Relaxed structures from a DFT study of these cases:
- pseudomorphic W on Pd(110)
- W (Im-3m)

They can include metastable forms and reference structures, such as a clean host or a free molecule. Learned potentials proposed many of the starting structures, and made any amorphous part.

Whole layers (Pd11W, net moment 3.4 μB), relaxed in r2SCAN+rVV10 with the first 3 atoms held:
12
Lattice="2.7509 0 0 0 3.8904 0 0 0 35.8" pbc="T T F"
Pd 0 0 2
Pd 1.375 1.945 3.376
Pd 0 0 4.751
Pd 1.375 1.945 6.141
Pd 0 0 7.508
Pd 1.375 1.945 8.889
Pd 0 0 10.273
Pd 1.375 1.945 11.661
Pd 0 0 13.025
Pd 1.375 1.945 14.45
Pd 0 0 15.886
W 1.375 1.945 16.982

Whole layers (Pd11W), relaxed in PBEsol with the first 3 atoms held:
12
Lattice="2.7403 0 0 0 3.8754 0 0 0 35.6618" pbc="T T F"
Pd 0 0 1.992
Pd 1.37 1.938 3.362
Pd 0 0 4.733
Pd 1.37 1.938 6.112
Pd 0 0 7.477
Pd 1.37 1.938 8.85
Pd 0 0 10.227
Pd 1.37 1.938 11.607
Pd 0 0 12.965
Pd 1.37 1.938 14.378
Pd 0 0 15.814
W 1.37 1.938 16.911

Whole layers (Pd11W), relaxed in rev-vdW-DF2 with the first 3 atoms held:
12
Lattice="2.769 0 0 0 3.916 0 0 0 36.0356" pbc="T T F"
Pd 0 0 2.013
Pd 1.385 1.958 3.398
Pd 0 0 4.782
Pd 1.385 1.958 6.176
Pd 0 0 7.555
Pd 1.385 1.958 8.942
Pd 0 0 10.333
Pd 1.385 1.958 11.728
Pd 0 0 13.098
Pd 1.385 1.958 14.527
Pd 0 0 15.977
W 1.385 1.958 17.073

Whole layers (Pd11W, net moment 2.2 μB), relaxed in RPBE with the first 3 atoms held:
12
Lattice="2.8144 0 0 0 3.9801 0 0 0 36.6255" pbc="T T F"
Pd 0 0 2.046
Pd 1.407 1.99 3.453
Pd 0 0 4.86
Pd 1.407 1.99 6.28
Pd 0 0 7.679
Pd 1.407 1.99 9.089
Pd 0 0 10.505
Pd 1.407 1.99 11.925
Pd 0 0 13.315
Pd 1.407 1.99 14.778
Pd 0 0 16.252
W 1.407 1.99 17.321

Whole layers (Pd11W2, net moment 3.7 μB), relaxed in r2SCAN+rVV10 with the first 3 atoms held:
13
Lattice="2.7509 0 0 0 3.8904 0 0 0 35.8" pbc="T T F"
Pd 0 0 2
Pd 1.375 1.945 3.376
Pd 0 0 4.751
Pd 1.376 1.945 6.141
Pd 0.001 0 7.506
Pd 1.378 1.945 8.888
Pd 0.003 0 10.271
Pd 1.378 1.945 11.648
Pd 0.005 0 13.037
Pd 1.383 1.945 14.434
Pd 0.001 0 15.821
W 1.426 1.945 17.159
W 2.422 0 18.584

Whole layers (Pd11W2), relaxed in PBEsol with the first 3 atoms held:
13
Lattice="2.7403 0 0 0 3.8754 0 0 0 35.6618" pbc="T T F"
Pd 0 0 1.992
Pd 1.37 1.938 3.362
Pd 0 0 4.733
Pd 1.37 1.938 6.112
Pd 0 0 7.475
Pd 1.371 1.938 8.848
Pd 2.739 0 10.226
Pd 1.367 1.938 11.596
Pd 2.74 0 12.976
Pd 1.372 1.938 14.364
Pd 2.734 0 15.752
W 1.41 1.938 17.078
W 2.436 0 18.501

Whole layers (Pd11W2), relaxed in rev-vdW-DF2 with the first 3 atoms held:
13
Lattice="2.769 0 0 0 3.916 0 0 0 36.0356" pbc="T T F"
Pd 0 0 2.013
Pd 1.385 1.958 3.398
Pd 0 0 4.782
Pd 1.384 1.958 6.177
Pd 2.768 0 7.553
Pd 1.383 1.958 8.941
Pd 2.765 0 10.333
Pd 1.377 1.958 11.717
Pd 2.765 0 13.111
Pd 1.383 1.958 14.515
Pd 2.759 0 15.912
W 1.426 1.958 17.252
W 2.424 0 18.672

Whole layers (Pd11W2, net moment 2.2 μB), relaxed in RPBE with the first 3 atoms held:
13
Lattice="2.8144 0 0 0 3.9801 0 0 0 36.6255" pbc="T T F"
Pd 0 0 2.046
Pd 1.407 1.99 3.453
Pd 0 0 4.86
Pd 1.408 1.99 6.28
Pd 0.001 0 7.676
Pd 1.409 1.99 9.087
Pd 0 0 10.503
Pd 1.406 1.99 11.91
Pd 0.003 0 13.329
Pd 1.412 1.99 14.761
Pd 2.812 0 16.173
W 1.461 1.99 17.527
W 2.459 0 18.927

Whole layers (Pd11W2, net moment 3.9 μB), relaxed in r2SCAN+rVV10 with the first 3 atoms held:
13
Lattice="2.7509 0 0 0 3.8904 0 0 0 35.8" pbc="T T F"
Pd 0 0 2
Pd 1.375 1.945 3.376
Pd 0 0 4.751
Pd 1.373 1.945 6.141
Pd 2.747 0 7.506
Pd 1.37 1.945 8.888
Pd 2.744 0 10.273
Pd 1.368 1.945 11.651
Pd 2.743 0 13.038
Pd 1.366 1.945 14.44
Pd 2.741 0 15.827
W 1.364 1.945 17.148
W 2.74 0 18.577

Whole layers (Pd11W2, net moment 3.9 μB), relaxed in r2SCAN+rVV10 with the first 3 atoms held:
13
Lattice="2.7509 0 0 0 3.8904 0 0 0 35.8" pbc="T T F"
Pd 0 0 2
Pd 1.375 1.945 3.376
Pd 0 0 4.751
Pd 1.375 1.945 6.142
Pd 0 0 7.507
Pd 1.375 1.945 8.889
Pd 0 0 10.272
Pd 1.375 1.945 11.649
Pd 0 0 13.04
Pd 1.375 1.945 14.436
Pd 0 0 15.887
W 1.375 1.945 17.079
W 1.375 0 18.678

Whole layers (Pd11W2, net moment 4.2 μB), relaxed in r2SCAN+rVV10 with the first 3 atoms held:
13
Lattice="2.7509 0 0 0 3.8904 0 0 0 35.8" pbc="T T F"
Pd 0 0 2
Pd 1.375 1.945 3.376
Pd 0 0 4.751
Pd 1.375 1.945 6.141
Pd 0 0 7.505
Pd 1.375 1.945 8.891
Pd 0 0 10.266
Pd 1.375 1.945 11.654
Pd 0 0 13.011
Pd 1.375 1.945 14.476
Pd 0 0 15.715
W 0 1.945 17.26
W 1.375 0 18.595

Whole layers (Pd11W2, net moment 4.6 μB), relaxed in r2SCAN+rVV10 with the first 3 atoms held:
13
Lattice="2.7509 0 0 0 3.8904 0 0 0 35.8" pbc="T T F"
Pd 0 0 2
Pd 1.375 1.945 3.376
Pd 0 0 4.751
Pd 1.375 1.945 6.142
Pd 0 0 7.506
Pd 1.375 1.945 8.891
Pd 0 0 10.269
Pd 1.375 1.945 11.65
Pd 0 0 13.014
Pd 1.375 1.945 14.456
Pd 0 0 15.705
W 0 1.945 17.286
W 0 0 18.877

Whole layers (Pd11W2, net moment 3.7 μB), relaxed in r2SCAN+rVV10 with the first 3 atoms held:
13
Lattice="2.7509 0 0 0 3.8904 0 0 0 35.8" pbc="T T F"
Pd 0 0 2
Pd 1.375 1.945 3.376
Pd 0 0 4.751
Pd 1.373 1.943 6.141
Pd 2.746 3.887 7.505
Pd 1.367 1.94 8.888
Pd 2.74 3.884 10.271
Pd 1.363 1.937 11.648
Pd 2.734 3.881 13.036
Pd 1.355 1.934 14.433
Pd 2.737 3.879 15.82
W 1.311 1.933 17.158
W 0.316 3.878 18.582

Whole layers (Pd11W3), relaxed in PBEsol with the first 3 atoms held:
14
Lattice="2.7403 0 0 0 3.8754 0 0 0 35.6618" pbc="T T F"
Pd 0 0 1.992
Pd 1.37 1.938 3.362
Pd 0 0 4.733
Pd 1.369 1.938 6.112
Pd 2.739 0 7.474
Pd 1.369 1.938 8.846
Pd 2.739 0 10.225
Pd 1.369 1.938 11.596
Pd 2.736 0 12.972
Pd 1.362 1.938 14.369
Pd 2.734 0 15.765
W 1.373 1.938 17.04
W 2.713 0 18.585
W 0.988 1.938 19.927

Whole layers (Pd11W3), relaxed in rev-vdW-DF2 with the first 3 atoms held:
14
Lattice="2.769 0 0 0 3.916 0 0 0 36.0356" pbc="T T F"
Pd 0 0 2.013
Pd 1.385 1.958 3.398
Pd 0 0 4.782
Pd 1.382 1.958 6.177
Pd 2.764 0 7.553
Pd 1.376 1.958 8.94
Pd 2.759 0 10.332
Pd 1.372 1.958 11.719
Pd 2.752 0 13.108
Pd 1.356 1.958 14.522
Pd 2.736 0 15.921
W 1.374 1.958 17.219
W 2.592 0 18.733
W 0.831 1.958 20.044

Whole layers (Pd11W3, net moment 2.1 μB), relaxed in RPBE with the first 3 atoms held:
14
Lattice="2.8144 0 0 0 3.9801 0 0 0 36.6255" pbc="T T F"
Pd 0 0 2.046
Pd 1.407 1.99 3.453
Pd 0 0 4.86
Pd 1.407 1.99 6.28
Pd 0 0 7.676
Pd 1.408 1.99 9.088
Pd 0.002 0 10.503
Pd 1.41 1.99 11.914
Pd 0.001 0 13.326
Pd 1.398 1.99 14.771
Pd 2.799 0 16.177
W 1.423 1.99 17.519
W 2.571 0 18.978
W 0.786 1.99 20.232

Whole layers (Pd11W3, net moment 3.7 μB), relaxed in r2SCAN+rVV10 with the first 3 atoms held:
14
Lattice="2.7509 0 0 0 3.8904 0 0 0 35.8" pbc="T T F"
Pd 0 0 2
Pd 1.375 1.945 3.376
Pd 0 0 4.751
Pd 1.375 1.945 6.141
Pd 0 0 7.505
Pd 1.376 1.945 8.887
Pd 2.75 0 10.27
Pd 1.373 1.945 11.649
Pd 2.744 0 13.032
Pd 1.363 1.945 14.439
Pd 2.738 0 15.828
W 1.38 1.945 17.122
W 2.563 0 18.632
W 0.817 1.945 19.957

Whole layers (Pd11W3, net moment 3.5 μB), relaxed in r2SCAN+rVV10 with the first 3 atoms held:
14
Lattice="2.7509 0 0 0 3.8904 0 0 0 35.8" pbc="T T F"
Pd 0 0 2
Pd 1.375 1.945 3.376
Pd 0 0 4.751
Pd 1.375 1.945 6.142
Pd 0 0 7.506
Pd 1.375 1.945 8.887
Pd 0 0 10.274
Pd 1.375 1.945 11.647
Pd 0 0 13.04
Pd 1.375 1.945 14.446
Pd 0 0 15.899
W 1.375 1.945 17.061
W 1.375 0 18.716
W 1.375 1.945 20.25

Whole layers (Pd11W3, net moment 3.7 μB), relaxed in r2SCAN+rVV10 with the first 3 atoms held:
14
Lattice="2.7509 0 0 0 3.8904 0 0 0 35.8" pbc="T T F"
Pd 0 0 2
Pd 1.375 1.945 3.376
Pd 0 0 4.751
Pd 1.375 1.945 6.141
Pd 2.75 0 7.506
Pd 1.375 1.945 8.888
Pd 2.75 0 10.272
Pd 1.374 1.945 11.651
Pd 2.75 0 13.034
Pd 1.382 1.945 14.443
Pd 0.012 0 15.832
W 1.369 1.945 17.125
W 0.188 0 18.635
W 1.937 1.945 19.96

Whole layers (Pd11W3, net moment 3.5 μB), relaxed in r2SCAN+rVV10 with the first 3 atoms held:
14
Lattice="2.7509 0 0 0 3.8904 0 0 0 35.8" pbc="T T F"
Pd 0 0 2
Pd 1.375 1.945 3.376
Pd 0 0 4.751
Pd 1.375 1.945 6.141
Pd 0 0 7.506
Pd 1.375 1.945 8.89
Pd 0 0 10.265
Pd 1.375 1.945 11.653
Pd 0 0 13.009
Pd 1.375 1.945 14.47
Pd 0 0 15.711
W 0 1.945 17.285
W 1.375 0 18.474
W 1.375 1.945 19.989

Whole layers (Pd11W3, net moment 3.4 μB), relaxed in r2SCAN+rVV10 with the first 3 atoms held:
14
Lattice="2.7509 0 0 0 3.8904 0 0 0 35.8" pbc="T T F"
Pd 0 0 2
Pd 1.375 1.945 3.376
Pd 0 0 4.751
Pd 1.375 1.945 6.142
Pd 0 0 7.505
Pd 1.375 1.945 8.891
Pd 0 0 10.268
Pd 1.375 1.945 11.652
Pd 0 0 13.018
Pd 1.375 1.945 14.463
Pd 0 0 15.725
W 0 1.945 17.229
W 0 0 18.848
W 1.375 1.945 19.917

Whole layers (Pd11W3, net moment 3.5 μB), relaxed in r2SCAN+rVV10 with the first 3 atoms held:
14
Lattice="2.7509 0 0 0 3.8904 0 0 0 35.8" pbc="T T F"
Pd 0 0 2
Pd 1.375 1.945 3.376
Pd 0 0 4.751
Pd 1.375 1.945 6.141
Pd 0 0 7.504
Pd 1.375 1.945 8.89
Pd 0 0 10.265
Pd 1.375 1.945 11.65
Pd 0 0 13.013
Pd 1.375 1.945 14.464
Pd 0 0 15.725
W 0 1.945 17.258
W 0 0 18.897
W 0 1.945 20.432

Whole layers (Pd11W, net moment 3.1 μB), relaxed in r2SCAN+rVV10 with the first 3 atoms held:
12
Lattice="2.7509 0 0 0 3.8904 0 0 0 35.8" pbc="T T F"
Pd 0 0 2
Pd 1.375 1.945 3.376
Pd 0 0 4.751
Pd 1.375 1.945 6.142
Pd 0 0 7.506
Pd 1.375 1.945 8.898
Pd 0 0 10.277
Pd 1.375 1.945 11.649
Pd 0 0 13.077
Pd 1.375 1.945 14.424
W 0 0 15.707
Pd 1.375 1.945 17.1

Whole layers (Pd11W), relaxed in PBEsol with the first 3 atoms held:
12
Lattice="2.7403 0 0 0 3.8754 0 0 0 35.6618" pbc="T T F"
Pd 0 0 1.992
Pd 1.37 1.938 3.362
Pd 0 0 4.733
Pd 1.37 1.938 6.114
Pd 0 0 7.475
Pd 1.37 1.938 8.857
Pd 0 0 10.23
Pd 1.37 1.938 11.594
Pd 0 0 13.012
Pd 1.37 1.938 14.36
W 0 0 15.644
Pd 1.37 1.938 17.021

Whole layers (Pd11W), relaxed in rev-vdW-DF2 with the first 3 atoms held:
12
Lattice="2.769 0 0 0 3.916 0 0 0 36.0356" pbc="T T F"
Pd 0 0 2.013
Pd 1.385 1.958 3.398
Pd 0 0 4.782
Pd 1.385 1.958 6.179
Pd 0 0 7.555
Pd 1.385 1.958 8.951
Pd 0 0 10.339
Pd 1.385 1.958 11.717
Pd 0 0 13.152
Pd 1.385 1.958 14.509
W 0 0 15.794
Pd 1.385 1.958 17.194

Whole layers (Pd11W, net moment 2.1 μB), relaxed in RPBE with the first 3 atoms held:
12
Lattice="2.8144 0 0 0 3.9801 0 0 0 36.6255" pbc="T T F"
Pd 0 0 2.046
Pd 1.407 1.99 3.453
Pd 0 0 4.86
Pd 1.407 1.99 6.282
Pd 0 0 7.678
Pd 1.407 1.99 9.099
Pd 0 0 10.511
Pd 1.407 1.99 11.911
Pd 0 0 13.379
Pd 1.407 1.99 14.75
W 0 0 16.025
Pd 1.407 1.99 17.449
